Relaxed structures from a DFT study of atomic F adsorbed on TiN(111), with a full layer of O in the places of the next N

They can include metastable forms and reference structures, such as a clean host or a free molecule. Learned potentials proposed many of the starting structures, and made any amorphous part.

A slab (FN36O24Ti48), relaxed in rev-vdW-DF2 with the first 48 atoms held:
109
Lattice="10.362 0 0 -5.181 8.9737 0 0 0 26.0364" pbc="T T F"
O 1.727 0 5.007
O 6.908 0 5.007
O -0.863 1.496 5.007
O 4.317 1.496 5.007
O 1.727 2.991 5.007
O 6.908 2.991 5.007
O -0.863 4.487 5.007
O 4.317 4.487 5.007
O -3.454 5.982 5.007
O 1.727 5.982 5.007
O -0.863 7.479 5.007
O 4.317 7.479 5.007
Ti 3.454 0 5.958
Ti 8.635 0 5.958
Ti 0.863 1.496 5.958
Ti 6.045 1.496 5.958
Ti -1.727 2.991 5.958
Ti 3.454 2.991 5.958
Ti 0.863 4.487 5.958
Ti 6.045 4.487 5.958
Ti -1.727 5.982 5.958
Ti 3.454 5.982 5.958
Ti -4.317 7.479 5.958
Ti 0.863 7.479 5.958
N 0 0 7.18
N 5.181 0 7.18
N 2.591 1.496 7.18
N 7.772 1.496 7.18
N 0 2.991 7.18
N 5.181 2.991 7.18
N -2.591 4.487 7.18
N 2.591 4.487 7.18
N 0 5.982 7.18
N 5.181 5.982 7.18
N -2.591 7.479 7.18
N 2.591 7.479 7.18
Ti 1.727 0 8.401
Ti 6.908 0 8.401
Ti -0.863 1.496 8.401
Ti 4.317 1.496 8.401
Ti 1.727 2.991 8.401
Ti 6.908 2.991 8.401
Ti -0.863 4.487 8.401
Ti 4.317 4.487 8.401
Ti -3.454 5.982 8.401
Ti 1.727 5.982 8.401
Ti -0.863 7.479 8.401
Ti 4.317 7.479 8.401
N 8.642 0.001 9.624
N 0.862 1.49 9.626
N 6.046 1.498 9.63
N -1.719 2.98 9.61
N 3.463 3.006 9.61
N 0.865 4.49 9.63
N 6.043 4.495 9.626
N -1.73 5.99 9.626
N 3.461 5.986 9.626
N -4.316 7.48 9.616
N 0.85 7.48 9.61
N -1.731 8.97 9.626
Ti 2.612 1.534 10.787
Ti 7.794 1.496 10.845
Ti -0.005 2.974 10.839
Ti 5.175 3.017 10.841
Ti -2.569 4.457 10.789
Ti 2.615 4.494 10.841
Ti -0.012 6.002 10.845
Ti 2.553 7.481 10.789
Ti -0.013 8.961 10.839
Ti 5.207 6.028 10.887
Ti -2.636 7.483 10.883
Ti -5.154 8.937 10.883
N 1.755 0.048 12.027
N -3.425 5.939 12.026
N 4.266 7.482 12.026
N -0.863 1.5 12.073
N 4.317 1.506 12.07
N 1.736 2.996 12.07
N 6.917 2.991 12.074
N -0.863 4.482 12.075
N 4.319 4.489 12.074
N 1.722 5.989 12.074
N -0.861 7.481 12.073
N 1.721 8.972 12.075
Ti 0.884 1.453 13.233
Ti 6.064 4.543 13.234
Ti -1.776 6.004 13.236
Ti 3.493 6.028 13.234
Ti 3.497 8.943 13.237
Ti -1.774 8.97 13.234
Ti 6.058 1.504 13.377
Ti -1.724 3.018 13.376
Ti 3.453 2.986 13.382
Ti 0.866 4.504 13.38
Ti 0.887 7.495 13.376
O 5.189 0.007 14.24
O 7.768 1.503 14.242
O 0.003 3.002 14.24
O 5.179 2.982 14.243
O 2.583 4.479 14.243
O 0.009 5.982 14.242
O 2.592 1.497 14.256
O -2.592 4.492 14.258
O 2.596 7.48 14.258
O 0.002 0.005 14.377
O 5.183 5.986 14.376
O -2.588 7.482 14.377
Ti -4.315 7.482 15.022
F -4.314 7.481 16.787

A slab (FN36O24Ti48), relaxed in vdW-DF2 with the first 48 atoms held:
109
Lattice="10.6041 0 0 -5.3021 9.1834 0 0 0 26.6448" pbc="T T F"
O 1.768 0 5.124
O 7.069 0 5.124
O -0.883 1.531 5.124
O 4.418 1.531 5.124
O 1.768 3.061 5.124
O 7.069 3.061 5.124
O -0.883 4.592 5.124
O 4.418 4.592 5.124
O -3.535 6.122 5.124
O 1.768 6.122 5.124
O -0.883 7.653 5.124
O 4.418 7.653 5.124
Ti 3.534 0 6.098
Ti 8.837 0 6.098
Ti 0.883 1.531 6.098
Ti 6.186 1.531 6.098
Ti -1.768 3.061 6.098
Ti 3.534 3.061 6.098
Ti 0.883 4.592 6.098
Ti 6.186 4.592 6.098
Ti -1.768 6.122 6.098
Ti 3.534 6.122 6.098
Ti -4.418 7.653 6.098
Ti 0.883 7.653 6.098
N 0 0 7.348
N 5.302 0 7.348
N 2.651 1.531 7.348
N 7.953 1.531 7.348
N 0 3.061 7.348
N 5.302 3.061 7.348
N -2.651 4.592 7.348
N 2.651 4.592 7.348
N 0 6.122 7.348
N 5.302 6.122 7.348
N -2.651 7.653 7.348
N 2.651 7.653 7.348
Ti 1.768 0 8.597
Ti 7.069 0 8.597
Ti -0.883 1.531 8.597
Ti 4.418 1.531 8.597
Ti 1.768 3.061 8.597
Ti 7.069 3.061 8.597
Ti -0.883 4.592 8.597
Ti 4.418 4.592 8.597
Ti -3.535 6.122 8.597
Ti 1.768 6.122 8.597
Ti -0.883 7.653 8.597
Ti 4.418 7.653 8.597
N 8.841 0 9.848
N -1.759 3.049 9.828
N 3.543 3.076 9.828
N 6.186 4.597 9.85
N -1.77 6.126 9.85
N 3.538 6.125 9.85
N -4.418 7.654 9.831
N 0.87 7.655 9.828
N 0.883 1.526 9.85
N 6.187 1.532 9.858
N 0.884 4.594 9.858
N -1.77 9.181 9.85
Ti 2.682 1.586 11.047
Ti -2.622 4.543 11.048
Ti 2.593 7.653 11.048
Ti 7.987 1.537 11.098
Ti -0.018 3.034 11.092
Ti 5.283 3.092 11.093
Ti 2.686 4.59 11.093
Ti -0.012 6.155 11.098
Ti 5.339 6.187 11.147
Ti -2.72 7.657 11.144
Ti -5.265 9.126 11.144
Ti -0.015 9.155 11.092
N 1.802 0.06 12.291
N 4.414 1.546 12.347
N 1.782 3.065 12.347
N 7.084 3.061 12.35
N -3.5 6.067 12.29
N 1.76 6.134 12.35
N 4.354 7.656 12.29
N -0.881 1.531 12.35
N -0.888 4.58 12.353
N 4.421 4.596 12.351
N -0.885 7.655 12.35
N 1.758 9.174 12.353
Ti 0.895 1.473 13.527
Ti 6.196 4.661 13.529
Ti -1.825 6.159 13.531
Ti 3.59 6.167 13.529
Ti -1.823 9.164 13.528
Ti 3.595 9.152 13.532
Ti 6.201 1.54 13.632
Ti 0.887 4.611 13.635
Ti 3.529 3.047 13.792
Ti -1.767 3.095 13.787
Ti 0.914 7.671 13.787
O 5.316 -0.001 14.548
O 7.955 1.55 14.546
O -0.008 3.073 14.548
O 5.289 3.052 14.549
O 2.649 4.575 14.549
O 0.016 6.133 14.546
O 2.655 1.537 14.574
O -2.65 4.592 14.576
O 2.65 7.654 14.576
O 5.317 6.147 14.689
O -2.674 7.656 14.69
O -5.288 9.167 14.69
Ti -4.416 7.657 15.372
F -4.416 7.655 17.167

A slab (FN36O24Ti48), relaxed in RPBE with the first 48 atoms held:
109
Lattice="10.4686 0 0 -5.2343 9.066 0 0 0 26.3042" pbc="T T F"
O 1.745 0 5.058
O 6.979 0 5.058
O -0.872 1.512 5.058
O 4.361 1.512 5.058
O 1.745 3.022 5.058
O 6.979 3.022 5.058
O -0.872 4.533 5.058
O 4.361 4.533 5.058
O -3.489 6.044 5.058
O 1.745 6.044 5.058
O -0.872 7.555 5.058
O 4.361 7.555 5.058
Ti 3.489 0 6.02
Ti 8.724 0 6.02
Ti 0.872 1.512 6.02
Ti 6.107 1.512 6.02
Ti -1.745 3.022 6.02
Ti 3.489 3.022 6.02
Ti 0.872 4.533 6.02
Ti 6.107 4.533 6.02
Ti -1.745 6.044 6.02
Ti 3.489 6.044 6.02
Ti -4.361 7.555 6.02
Ti 0.872 7.555 6.02
N 0 0 7.254
N 5.234 0 7.254
N 2.617 1.512 7.254
N 7.852 1.512 7.254
N 0 3.022 7.254
N 5.234 3.022 7.254
N -2.617 4.533 7.254
N 2.617 4.533 7.254
N 0 6.044 7.254
N 5.234 6.044 7.254
N -2.617 7.555 7.254
N 2.617 7.555 7.254
Ti 1.745 0 8.487
Ti 6.979 0 8.487
Ti -0.872 1.512 8.487
Ti 4.361 1.512 8.487
Ti 1.745 3.022 8.487
Ti 6.979 3.022 8.487
Ti -0.872 4.533 8.487
Ti 4.361 4.533 8.487
Ti -3.489 6.044 8.487
Ti 1.745 6.044 8.487
Ti -0.872 7.555 8.487
Ti 4.361 7.555 8.487
N 8.729 0.002 9.724
N 0.871 1.506 9.725
N 6.108 1.514 9.731
N -1.737 3.01 9.709
N 3.498 3.037 9.708
N 0.873 4.536 9.731
N 6.106 4.539 9.725
N 3.495 6.046 9.725
N -1.746 6.051 9.725
N -4.361 7.557 9.714
N 0.859 7.557 9.709
N -1.748 9.063 9.725
Ti 2.64 1.552 10.896
Ti -2.595 4.5 10.898
Ti 2.577 7.557 10.898
Ti 7.877 1.513 10.96
Ti -0.009 3.002 10.952
Ti 5.224 3.049 10.955
Ti 2.644 4.537 10.955
Ti -0.011 6.068 10.96
Ti 5.263 6.093 11.002
Ti -2.667 7.56 10.998
Ti -5.205 9.026 10.998
Ti -0.013 9.049 10.952
N 1.774 0.051 12.148
N -3.459 6 12.147
N 4.309 7.56 12.147
N -0.87 1.514 12.199
N 4.36 1.522 12.194
N 1.755 3.025 12.194
N 6.987 3.023 12.199
N -0.873 4.529 12.201
N 4.365 4.537 12.2
N 1.741 6.051 12.199
N -0.871 7.559 12.199
N 1.74 9.064 12.201
Ti 0.896 1.466 13.357
Ti 6.129 4.595 13.359
Ti -1.8 6.07 13.363
Ti 3.533 6.095 13.359
Ti 3.539 9.032 13.364
Ti -1.795 9.064 13.358
Ti 6.126 1.523 13.522
Ti 3.487 3.013 13.54
Ti -1.74 3.059 13.531
Ti 0.875 4.557 13.525
Ti 0.903 7.579 13.531
O 5.253 0.008 14.386
O 2.622 1.518 14.4
O 7.844 1.53 14.387
O -0.003 3.043 14.386
O 5.225 3.004 14.389
O -2.617 4.536 14.403
O 2.606 4.515 14.389
O 0.02 6.046 14.387
O 2.619 7.557 14.403
O 5.241 6.055 14.528
O -2.622 7.559 14.529
O -5.228 9.065 14.529
Ti -4.359 7.56 15.182
F -4.358 7.559 16.962
